Relaxed structures: Ia-3 Gd2O3(110) on I-42d CuAlS2(110)

2 cells of Gd2O3(110) on 4 of CuAlS2(110), with [001] along [001]; the film is strained by −1.5% and −2.5% in the plane and +1.8% along its normal. The learned potential PET-MAD placed the film on the substrate, for up to three pairs of terminations. DFT then relaxed up to 6 Å on each side of the interface, with the rest of the substrate held and the rest of the film rigid, and the same atoms of each slab alone.

The strained slab of Ia-3 Gd2O3(110) alone (80 Gd and 120 O atoms), relaxed in r2SCAN+rVV10:
200
Lattice="-8.5 6.0726 0 -8.6767 -12.1451 0 0 0 30.72" pbc="T T F"
O -12.408 -9.46 6.496
O -9.762 -7.021 6.503
Gd -14.11 -5.607 6.49
Gd -5.522 -2.571 6.49
O -12.32 -0.351 6.496
O -9.673 2.087 6.503
O -12.032 -4.862 6.551
O -3.444 -1.825 6.551
O -16.041 -6.671 6.716
O -7.452 -3.635 6.716
Gd -12.365 -2.626 6.71
Gd -3.777 0.41 6.71
Gd -8.062 -5.73 6.758
O -14.53 -3.566 6.828
O -5.941 -0.529 6.827
Gd -7.974 3.378 6.758
Gd -10.219 -9.136 6.937
O -10.244 -2.279 6.904
Gd -10.131 -0.028 6.937
O -1.656 0.757 6.904
O -6.758 -6.604 8.211
Gd -11.141 -6.053 8.169
Gd -2.553 -3.017 8.169
O -6.67 2.505 8.211
O -13.448 -6.618 8.306
O -4.859 -3.581 8.306
Gd -8.894 -11.939 8.442
Gd -8.805 -2.83 8.442
O -8.63 -9.705 8.478
Gd -4.617 -5.886 8.511
O -8.542 -0.596 8.478
Gd -4.529 3.222 8.511
O -9.126 -5.113 8.567
O -9.038 3.996 8.567
Gd -6.645 -8.783 8.815
O -11.062 -8.273 8.826
O -12.87 -2.092 8.792
Gd -6.556 0.326 8.815
O -10.974 0.836 8.826
O -4.282 0.944 8.792
Gd -7.675 -5.7 10.246
Gd -7.587 3.409 10.246
O -11.721 -5.26 10.29
O -10.138 -2.207 10.306
O -3.133 -2.224 10.29
O -1.549 0.829 10.306
O -16.14 -6.434 10.386
O -7.552 -3.398 10.386
Gd -9.721 -9.14 10.474
Gd -13.923 -6.101 10.478
Gd -5.335 -3.065 10.478
Gd -9.633 -0.031 10.474
O -7.838 -7.903 10.646
O -5.471 -5.407 10.613
O -14.34 -3.908 10.569
O -5.752 -0.872 10.569
O -7.75 1.206 10.646
O -5.383 3.701 10.613
Gd -12.158 -3.06 10.717
Gd -3.57 -0.024 10.717
O -10.959 -8.155 12.078
O -10.87 0.954 12.078
O -8.776 -5.377 12.177
Gd -8.949 -3.061 12.152
Gd -0.36 -0.025 12.152
O -8.688 3.732 12.177
O -13.243 -1.825 12.307
O -4.655 1.211 12.307
Gd -6.755 -8.936 12.398
Gd -11.005 -5.902 12.399
Gd -2.417 -2.865 12.399
Gd -6.667 0.173 12.398
O -8.766 -9.978 12.49
O -8.678 -0.869 12.49
Gd -13.062 -8.742 12.645
O -13.234 -6.425 12.621
Gd -4.474 -5.705 12.645
O -4.645 -3.388 12.621
O -11.053 -3.648 12.719
O -2.465 -0.612 12.719
Gd -9.832 -8.744 14.077
Gd -9.743 0.364 14.077
O -7.67 -7.895 14.241
O -16.553 -6.408 14.185
O -14.178 -3.894 14.166
O -7.964 -3.372 14.185
O -5.59 -0.857 14.166
O -7.581 1.214 14.241
Gd -8.077 -5.691 14.329
Gd -12.301 -2.667 14.323
Gd -3.713 0.369 14.323
Gd -7.988 3.418 14.329
O -5.864 -5.357 14.415
O -5.776 3.752 14.415
O -11.856 -9.594 14.483
O -10.255 -6.538 14.471
O -11.767 -0.485 14.483
O -10.166 2.571 14.471
Gd -14.339 -6.09 14.579
Gd -5.751 -3.054 14.579
O -10.986 -3.53 15.934
O -2.398 -0.494 15.934
O -9.162 -9.701 16.025
Gd -6.896 -9.117 16.002
O -9.074 -0.593 16.025
Gd -6.808 -0.008 16.002
O -12.841 -6.703 16.173
O -4.252 -3.667 16.173
Gd -4.585 -5.902 16.254
Gd -8.838 -2.862 16.253
O -13.421 -2.062 16.334
Gd -0.25 0.174 16.253
O -4.833 0.974 16.334
Gd -4.497 3.207 16.254
Gd -10.866 -5.719 16.504
O -8.6 -5.132 16.485
Gd -2.277 -2.682 16.504
O -8.511 3.977 16.485
O -15.276 -5.233 16.574
O -6.688 -2.197 16.574
Gd -11.923 -2.675 17.93
Gd -3.334 0.362 17.93
O -7.507 -8.3 18.038
O -5.904 -5.245 18.025
O -7.419 0.809 18.038
O -5.815 3.863 18.025
O -11.898 -9.48 18.093
O -11.809 -0.371 18.093
Gd -9.685 -9.147 18.18
Gd -13.96 -6.098 18.185
Gd -5.371 -3.062 18.185
Gd -9.597 -0.038 18.18
O -10.094 -6.941 18.267
O -12.084 -4.87 18.342
O -9.709 -2.356 18.324
O -3.496 -1.833 18.342
O -1.121 0.68 18.324
O -10.005 2.168 18.267
Gd -7.929 -6.096 18.43
Gd -7.841 3.013 18.43
O -15.213 -5.125 19.733
O -6.625 -2.089 19.733
Gd -4.713 -6.11 19.822
O -13.04 -2.35 19.831
O -4.451 0.686 19.831
Gd -4.624 2.999 19.822
Gd -6.756 -8.937 20.049
O -9.002 -4.859 19.99
Gd -6.668 0.172 20.049
O -8.913 4.25 19.99
O -13.01 -6.961 20.13
Gd -11.002 -5.916 20.051
O -4.422 -3.925 20.13
Gd -2.414 -2.879 20.051
Gd -8.792 -11.777 20.278
O -8.967 -9.461 20.314
Gd -8.703 -2.669 20.278
O -8.879 -0.352 20.314
O -6.832 -6.691 20.391
O -6.744 2.418 20.391
Gd -14.042 -5.743 21.715
Gd -5.454 -2.707 21.715
O -12.264 -9.481 21.794
O -9.948 -6.959 21.823
O -11.93 -4.875 21.819
O -3.341 -1.839 21.819
O -12.176 -0.372 21.794
O -9.86 2.15 21.823
Gd -8.09 -5.726 22.035
Gd -12.289 -2.691 21.972
Gd -3.701 0.345 21.972
Gd -8.002 3.383 22.035
O -16.095 -6.581 22.108
O -14.469 -3.519 22.063
O -7.507 -3.545 22.108
O -10.073 -2.327 22.08
O -5.881 -0.483 22.063
O -1.484 0.709 22.08
Gd -10.026 -9.135 22.357
Gd -9.938 -0.026 22.357
O -13.374 -6.739 23.523
O -6.722 -6.64 23.474
Gd -11.162 -6.178 23.535
O -4.786 -3.703 23.523
Gd -2.574 -3.142 23.535
O -6.634 2.469 23.474
Gd -13.119 -8.946 23.723
Gd -4.531 -5.909 23.723
Gd -8.781 -2.899 23.682
Gd -0.192 0.137 23.682
O -8.41 -9.857 23.821
O -8.322 -0.748 23.821
Gd -6.537 -8.681 23.907
O -9.409 -4.926 23.865
Gd -6.449 0.427 23.907
O -9.321 4.183 23.865
O -12.914 -2.127 24.025
O -4.326 0.91 24.025
O -11.085 -8.273 24.083
O -10.997 0.836 24.083

The interface (40 Al, 40 Cu, 80 Gd, 120 O and 80 S atoms), relaxed in r2SCAN+rVV10:
360
Lattice="-8.5 6.0726 0 -8.6767 -12.1451 0 0 0 50.4" pbc="T T F"
S -16.094 -6.817 7.038
S -9.675 -6.817 7.038
S -11.756 -0.744 7.038
S -5.337 -0.744 7.038
S -11.875 -9.793 7.411
S -13.956 -3.721 7.411
S -7.537 -3.721 7.411
S -9.618 2.352 7.411
Cu -14.312 -5.898 7.949
Cu -7.893 -5.898 7.949
Cu -9.973 0.174 7.949
Cu -3.554 0.174 7.949
Al -10.007 -8.724 7.96
Al -12.088 -2.652 7.96
Al -5.669 -2.652 7.96
Al -7.75 3.421 7.96
Cu -10.562 -6.31 9.059
Cu -12.643 -0.238 9.059
Cu -6.224 -0.238 9.059
Cu -8.305 5.835 9.059
S -8.64 -9.961 9.219
Al -6.548 -9.126 9.24
S -10.721 -3.889 9.219
S -4.302 -3.889 9.219
Al -8.628 -3.054 9.24
Al -2.209 -3.054 9.24
S -6.383 2.184 9.219
Al -4.29 3.019 9.24
S -12.841 -6.863 9.311
S -6.422 -6.862 9.311
S -8.503 -0.79 9.311
S -2.084 -0.79 9.311
Cu -9.717 -9.123 11.066
S -16.079 -6.822 11.135
S -9.659 -6.822 11.135
Al -13.943 -6.062 11.107
Al -7.524 -6.062 11.107
S -13.966 -3.803 11.106
S -7.547 -3.803 11.106
Cu -11.797 -3.05 11.066
Cu -5.378 -3.05 11.066
S -11.74 -0.749 11.135
S -5.321 -0.749 11.135
Al -9.605 0.011 11.107
Al -3.186 0.011 11.107
S -9.627 2.269 11.106
S -3.208 2.269 11.106
Cu -7.459 3.022 11.066
S -8.669 -9.888 13.003
Cu -6.508 -9.109 12.978
S -12.89 -6.812 12.954
S -6.471 -6.812 12.954
Al -10.758 -6.073 12.978
Al -4.338 -6.073 12.978
S -10.75 -3.815 13.003
S -4.331 -3.815 13.003
Cu -8.588 -3.036 12.978
Cu -2.169 -3.036 12.978
S -8.552 -0.739 12.954
S -2.133 -0.739 12.954
Al -6.419 0 12.978
Al 0 0 12.978
S -6.411 2.257 13.003
Cu -4.25 3.036 12.978
Al -9.717 -9.109 14.844
S -9.709 -6.852 14.82
Cu -13.967 -6.073 14.844
Cu -7.548 -6.073 14.844
Al -11.798 -3.036 14.844
Al -5.379 -3.036 14.844
S -11.79 -0.779 14.82
S -5.371 -0.779 14.82
Cu -9.629 0 14.844
Cu -3.21 0 14.844
Al -7.46 3.036 14.844
S -7.452 5.293 14.82
S -11.85 -9.848 14.869
S -13.931 -3.775 14.869
S -7.512 -3.775 14.869
S -9.592 2.297 14.869
S -8.64 -9.848 16.685
Al -6.508 -9.109 16.71
S -12.919 -6.852 16.735
S -6.5 -6.852 16.735
Cu -10.758 -6.073 16.71
Cu -4.338 -6.073 16.71
S -10.721 -3.775 16.685
S -4.302 -3.775 16.685
Al -8.588 -3.036 16.71
Al -2.169 -3.036 16.71
S -8.581 -0.779 16.735
S -2.161 -0.779 16.735
Cu -6.419 0 16.71
Cu 0 0 16.71
S -6.383 2.297 16.685
Al -4.25 3.036 16.71
Cu -9.717 -9.109 18.576
S -16.1 -6.812 18.6
S -9.681 -6.812 18.6
Al -13.967 -6.073 18.576
Al -7.548 -6.073 18.576
S -13.959 -3.815 18.551
S -7.54 -3.815 18.551
Cu -11.798 -3.036 18.576
Cu -5.379 -3.036 18.576
S -11.762 -0.739 18.6
S -5.342 -0.739 18.6
Al -9.629 0 18.576
Al -3.21 0 18.576
S -9.621 2.257 18.551
S -3.202 2.257 18.551
Cu -7.46 3.036 18.576
S -8.626 -9.915 20.402
S -6.444 -6.863 20.375
S -12.899 -6.803 20.436
Al -10.771 -6.071 20.417
S -10.742 -3.817 20.43
S -4.285 -3.833 20.421
Cu -8.601 -2.982 20.418
S -2.074 -0.807 20.365
S -8.576 -0.693 20.437
Al -12.832 -0.015 20.447
Al -6.434 0.023 20.433
Cu -4.309 3.038 20.429
Al -17.136 -6.099 20.472
Cu -14.942 -3.095 20.515
S -6.485 2.276 20.498
Cu -10.591 2.943 20.625
Cu -3.163 0.066 22.145
Al -9.719 -9.161 22.202
S -9.637 -6.894 22.201
Cu -7.514 -6.027 22.186
Al -5.453 -3.033 22.165
S -5.292 -0.779 22.21
S -11.883 -9.801 22.339
S -16.024 -6.87 22.301
S -7.558 -3.764 22.293
Al -11.754 -3.045 22.281
S -11.728 -0.781 22.281
Cu -9.604 0.141 22.34
Al -7.609 3.03 22.334
Cu -13.818 -6.082 22.445
S -13.886 -3.77 22.443
S -9.749 2.395 22.774
Cu -11.027 -6.012 23.676
S -8.563 -9.935 23.964
S -4.482 -3.828 24.027
S -1.986 -0.498 24.007
S -6.536 -6.726 24.087
S -10.6 -3.833 24.084
S -8.44 -0.801 24.061
Cu -12.803 -0.149 24.121
Cu -6.274 -0.104 24.127
S -6.447 2.223 24.089
Al -6.556 -8.918 24.228
Al -4.373 3.012 24.19
Cu -16.888 -6.195 24.323
Al -8.457 -2.971 24.259
S -12.874 -6.933 24.377
Al -2.74 -2.484 24.46
O -7.675 -3.566 25.737
O -14.369 -3.37 25.745
O -3.79 2.418 25.735
Gd -10.234 -9.002 26.027
O -5.555 -0.493 25.963
O -12.4 -0.36 26.027
Gd -10.189 0.138 25.972
O -16.149 -6.584 26.128
Gd -12.143 -2.671 26.23
O -3.171 -2.259 26.194
Gd -8.002 -5.829 26.27
Gd -3.451 0.201 26.255
Gd -7.91 3.372 26.274
Gd -5.649 -2.626 26.369
O -8.428 -7.931 26.537
Gd -14.167 -5.566 26.474
O -8.422 1.265 26.605
O -10.129 -1.859 26.742
O -12.123 -4.745 26.813
O -10.249 -10.915 26.916
Gd -6.706 0.467 27.742
Gd -6.776 -8.597 27.851
O -9.258 -5.07 27.947
O -6.564 2.846 27.926
O -10.931 -8.142 27.952
O -6.691 -6.213 27.957
O -10.822 0.964 28.024
O -9.181 4.071 27.97
Gd -8.759 -11.984 28.11
Gd -13.017 -9.032 28.082
Gd -4.444 -5.936 28.119
Gd -8.782 -2.888 28.1
O -6.856 -1.768 28.145
O -13.47 -6.844 28.238
O -4.857 -3.706 28.164
O -4.439 0.798 28.23
O -15.357 -4.709 28.252
O -13.08 -2.173 28.256
Gd -11.313 -5.933 28.405
Gd -2.662 -2.95 28.377
O -10.031 -11.059 29.787
O -7.848 -8.281 29.805
Gd -8.054 -5.942 29.806
O -9.95 -1.967 29.752
O -7.717 0.79 29.792
Gd -7.93 3.139 29.779
O -3.733 -1.698 29.944
Gd -10.091 -8.813 30.023
O -12.341 -4.727 30.014
Gd -5.772 -2.697 30.025
Gd -9.984 0.293 30.026
Gd -14.345 -5.767 30.057
O -7.767 -3.752 30.113
O -7.677 5.337 30.12
O -12.355 -9.302 30.23
Gd -12.07 -2.532 30.293
O -12.226 -0.192 30.285
Gd -3.465 0.501 30.293
O -10.124 -6.553 30.383
O -10.029 2.561 30.352
Gd -8.91 -11.65 31.724
Gd -8.822 -2.541 31.724
O -13.293 -6.79 31.819
O -7.075 -6.261 31.832
O -4.705 -3.753 31.819
O -6.987 2.848 31.832
O -15.268 -4.724 31.886
O -6.679 -1.687 31.886
Gd -7.17 -8.596 31.974
Gd -11.4 -5.578 31.979
Gd -2.812 -2.542 31.979
Gd -7.081 0.513 31.974
O -9.326 -9.453 32.118
O -10.846 -3.406 32.136
O -13.45 -2.194 32.061
O -2.257 -0.37 32.136
O -9.238 -0.344 32.118
O -4.862 0.842 32.061
Gd -4.853 -5.945 32.224
Gd -4.765 3.164 32.224
O -10.069 -6.442 33.583
O -9.98 2.666 33.583
Gd -14.49 -5.926 33.657
O -8.149 -3.477 33.682
Gd -5.902 -2.89 33.657
O -8.06 5.632 33.682
O -11.929 -9.588 33.812
O -11.84 -0.479 33.812
Gd -7.922 -5.756 33.904
Gd -12.17 -2.719 33.903
Gd -3.582 0.317 33.903
Gd -7.834 3.353 33.904
O -12.504 -4.959 33.995
O -3.916 -1.923 33.995
Gd -9.942 -8.622 34.15
O -7.694 -8.034 34.126
Gd -9.854 0.486 34.15
O -7.606 1.075 34.126
O -5.775 -5.071 34.224
O -5.686 4.038 34.224
Gd -10.992 -5.567 35.582
Gd -2.403 -2.531 35.582
O -15.103 -5.095 35.69
O -10.889 -3.247 35.746
O -6.514 -2.059 35.69
O -13.494 -2.034 35.671
O -2.3 -0.21 35.746
O -4.905 1.002 35.671
Gd -8.76 -12.026 35.834
Gd -13.03 -8.97 35.828
Gd -4.442 -5.934 35.828
Gd -8.672 -2.917 35.834
O -9.162 -9.825 35.92
O -9.073 -0.716 35.92
O -11.139 -7.757 35.988
O -8.767 -5.252 35.976
O -11.051 1.351 35.988
O -8.679 3.857 35.976
Gd -7.019 -8.971 36.084
Gd -6.931 0.138 36.084
O -14.273 -8.005 37.439
O -5.685 -4.969 37.439
O -12.114 -5.244 37.53
Gd -12.296 -2.911 37.507
O -3.526 -2.208 37.53
Gd -3.708 0.125 37.507
O -8.085 -7.752 37.678
O -7.997 1.357 37.678
Gd -10.091 -8.791 37.759
Gd -14.337 -5.757 37.758
Gd -5.749 -2.721 37.758
O -12.006 -0.724 37.839
Gd -10.003 0.317 37.759
O -3.418 2.312 37.839
O -16.562 -6.267 37.989
Gd -7.794 -5.564 38.009
O -7.973 -3.231 37.989
Gd -7.706 3.544 38.009
O -14.405 -3.507 38.078
O -5.817 -0.471 38.078
Gd -13.178 -8.591 39.391
Gd -4.589 -5.554 39.391
O -9.014 -9.844 39.469
O -11.003 -7.74 39.543
O -11.284 -3.231 39.48
O -8.926 -0.735 39.469
O -2.695 -0.195 39.48
O -10.915 1.369 39.543
Gd -7.14 -8.586 39.638
Gd -11.413 -5.558 39.625
Gd -2.824 -2.522 39.625
Gd -7.052 0.523 39.638
O -9.21 -5.221 39.723
O -9.122 3.888 39.723
O -13.598 -6.39 39.814
O -6.603 -6.414 39.795
O -5.009 -3.354 39.814
O -6.514 2.695 39.795
Gd -9.099 -2.926 39.854
Gd -0.511 0.11 39.854
O -14.278 -3.365 41.233
O -12.356 -0.474 41.247
O -5.689 -0.329 41.233
O -3.767 2.563 41.247
Gd -10.198 -8.97 41.273
Gd -10.11 0.139 41.273
O -16.189 -6.564 41.478
O -7.601 -3.528 41.478
O -8.239 -8.009 41.593
Gd -7.939 -5.792 41.624
Gd -12.144 -2.726 41.563
Gd -3.555 0.31 41.563
O -8.151 1.1 41.593
Gd -7.851 3.317 41.624
O -11.922 -5.003 41.753
O -3.333 -1.966 41.753
Gd -14.208 -5.58 41.881
Gd -5.619 -2.543 41.881
O -10.003 -2.041 41.871
O -1.414 0.995 41.871
Gd -6.614 -8.58 43.1
O -6.518 -6.349 43.13
Gd -6.525 0.529 43.1
O -6.43 2.76 43.13
O -10.851 -8.12 43.198
O -10.762 0.989 43.198
Gd -8.754 -12.024 43.261
Gd -13.004 -9.017 43.286
Gd -4.415 -5.981 43.286
O -9.33 -4.987 43.315
Gd -8.665 -2.915 43.261
O -9.241 4.122 43.315
O -13.301 -6.79 43.448
O -4.712 -3.753 43.448
Gd -11.234 -6.081 43.491
O -15.616 -4.605 43.507
Gd -2.646 -3.045 43.491
O -12.955 -2.154 43.522
O -7.028 -1.568 43.507
O -4.367 0.883 43.522

The strained slab of Ia-3 Gd2O3(110) alone (80 Gd and 120 O atoms), relaxed in r2SCAN+rVV10:
200
Lattice="-8.5 6.0726 0 -8.6767 -12.1451 0 0 0 30.72" pbc="T T F"
O -14.235 -3.436 6.489
O -5.647 -0.4 6.489
Gd -10.3 -9.033 6.643
O -12.368 -0.438 6.556
Gd -10.212 0.076 6.643
O -3.779 2.599 6.556
O -15.952 -6.729 6.709
O -7.364 -3.692 6.709
O -8.384 -7.925 6.766
Gd -12.186 -2.751 6.848
Gd -3.598 0.286 6.849
O -8.295 1.183 6.767
Gd -7.962 -5.749 6.904
Gd -7.874 3.36 6.904
Gd -14.144 -5.544 7.052
O -11.891 -4.975 7.055
Gd -5.555 -2.508 7.051
O -3.303 -1.939 7.055
O -10.099 -11.065 7.151
O -10.011 -1.956 7.151
Gd -6.795 -8.641 8.254
Gd -6.706 0.468 8.254
O -6.67 -6.323 8.532
O -9.202 -5.11 8.527
O -6.582 2.786 8.532
O -9.113 3.999 8.527
Gd -8.736 -12.025 8.602
O -10.829 -8.189 8.555
Gd -8.647 -2.916 8.602
O -10.741 0.92 8.555
Gd -13.026 -9.013 8.656
Gd -4.437 -5.976 8.656
O -13.391 -6.812 8.812
O -15.345 -4.752 8.793
O -4.803 -3.776 8.812
O -13.036 -2.243 8.813
O -6.757 -1.716 8.793
O -4.447 0.793 8.813
Gd -11.265 -5.954 8.933
Gd -2.676 -2.917 8.933
O -10 -11.088 10.282
O -9.912 -1.979 10.282
O -7.823 -8.328 10.356
Gd -8.009 -5.993 10.381
O -7.734 0.781 10.356
Gd -7.921 3.116 10.381
O -12.293 -4.744 10.539
O -3.705 -1.708 10.539
Gd -10.055 -8.836 10.621
Gd -14.318 -5.771 10.615
Gd -5.73 -2.734 10.615
Gd -9.967 0.273 10.621
O -7.733 -3.785 10.671
O -7.645 5.324 10.671
O -12.305 -9.329 10.827
O -12.216 -0.22 10.827
O -10.095 -6.569 10.937
Gd -12.025 -2.552 10.852
Gd -3.436 0.484 10.852
O -10.007 2.54 10.937
Gd -8.876 -11.677 12.286
Gd -8.787 -2.569 12.286
O -13.259 -6.817 12.381
O -7.041 -6.288 12.393
O -15.233 -4.751 12.448
O -4.67 -3.781 12.381
O -6.645 -1.715 12.448
O -6.952 2.821 12.393
Gd -7.135 -8.623 12.536
Gd -11.366 -5.606 12.541
Gd -2.777 -2.569 12.541
Gd -7.047 0.486 12.536
O -13.416 -2.221 12.623
O -4.828 0.815 12.623
O -9.292 -9.48 12.68
O -10.812 -3.433 12.697
O -9.204 -0.372 12.68
O -2.223 -0.397 12.697
Gd -4.819 -5.973 12.786
Gd -4.73 3.136 12.786
O -10.034 -6.47 14.145
O -9.946 2.639 14.145
Gd -14.456 -5.953 14.219
O -8.114 -3.504 14.244
Gd -5.867 -2.917 14.219
O -8.026 5.605 14.244
O -11.894 -9.615 14.374
O -11.806 -0.507 14.374
Gd -7.888 -5.783 14.466
Gd -12.136 -2.746 14.465
Gd -3.547 0.29 14.465
Gd -7.799 3.326 14.466
O -12.47 -4.986 14.557
O -3.881 -1.95 14.557
Gd -9.908 -8.649 14.712
O -7.66 -8.061 14.688
Gd -9.819 0.459 14.712
O -7.572 1.048 14.688
O -5.74 -5.098 14.786
O -5.652 4.011 14.786
Gd -10.957 -5.594 16.144
Gd -2.369 -2.558 16.144
O -13.46 -2.061 16.233
O -4.871 0.975 16.233
O -15.068 -5.123 16.252
O -10.854 -3.274 16.308
O -6.48 -2.086 16.252
O -2.266 -0.237 16.308
Gd -8.726 -12.053 16.396
Gd -12.996 -8.997 16.389
Gd -4.408 -5.961 16.389
Gd -8.638 -2.945 16.396
O -9.127 -9.852 16.482
O -8.733 -5.279 16.538
O -9.039 -0.743 16.482
O -8.644 3.83 16.538
Gd -6.985 -8.998 16.645
O -11.105 -7.785 16.55
Gd -6.896 0.111 16.645
O -11.017 1.324 16.55
O -14.239 -8.033 18.001
O -5.65 -4.996 18.001
O -12.08 -5.271 18.092
Gd -12.262 -2.938 18.069
O -3.491 -2.235 18.092
Gd -3.673 0.098 18.069
O -8.051 -7.779 18.24
O -7.962 1.33 18.24
Gd -10.057 -8.819 18.321
Gd -14.303 -5.784 18.32
Gd -5.715 -2.748 18.32
Gd -9.969 0.29 18.321
O -11.972 -0.752 18.401
O -3.384 2.285 18.401
O -16.527 -6.294 18.551
Gd -7.76 -5.592 18.571
O -14.371 -3.534 18.64
O -7.939 -3.258 18.551
O -5.782 -0.498 18.64
Gd -7.671 3.517 18.571
O -8.98 -9.871 20.031
Gd -13.143 -8.618 19.953
Gd -4.555 -5.582 19.953
O -11.249 -3.259 20.042
O -8.891 -0.762 20.031
O -2.661 -0.222 20.042
O -10.969 -7.767 20.105
O -10.88 1.342 20.105
Gd -7.106 -8.613 20.2
Gd -11.378 -5.585 20.187
Gd -2.79 -2.549 20.187
Gd -7.018 0.496 20.2
O -9.176 -5.248 20.285
O -9.088 3.861 20.285
O -13.563 -6.418 20.376
O -6.568 -6.441 20.357
O -4.975 -3.381 20.376
Gd -9.065 -2.953 20.416
Gd -0.476 0.083 20.416
O -6.48 2.668 20.357
Gd -10.164 -8.997 21.835
O -14.243 -3.392 21.795
O -12.322 -0.501 21.809
O -5.655 -0.356 21.795
Gd -10.075 0.112 21.835
O -3.733 2.535 21.809
O -16.155 -6.592 22.04
O -7.566 -3.555 22.04
Gd -12.11 -2.754 22.125
Gd -3.521 0.283 22.125
O -8.205 -8.036 22.154
Gd -7.905 -5.819 22.186
O -8.117 1.073 22.154
Gd -7.817 3.29 22.186
O -11.887 -5.03 22.315
O -3.299 -1.994 22.315
Gd -14.173 -5.607 22.443
Gd -5.585 -2.571 22.443
O -9.968 -2.068 22.433
O -1.38 0.968 22.433
Gd -6.579 -8.607 23.662
O -6.484 -6.376 23.692
Gd -6.491 0.502 23.662
O -6.396 2.732 23.692
Gd -8.719 -12.051 23.823
Gd -12.97 -9.044 23.848
O -10.816 -8.147 23.76
Gd -4.381 -6.008 23.848
Gd -8.631 -2.942 23.823
O -10.728 0.962 23.76
O -9.295 -5.014 23.877
O -9.207 4.095 23.877
O -13.266 -6.817 24.01
O -4.678 -3.781 24.01
Gd -11.2 -6.108 24.053
O -15.582 -4.632 24.068
Gd -2.612 -3.072 24.053
O -12.921 -2.181 24.084
O -6.994 -1.596 24.068
O -4.332 0.856 24.084
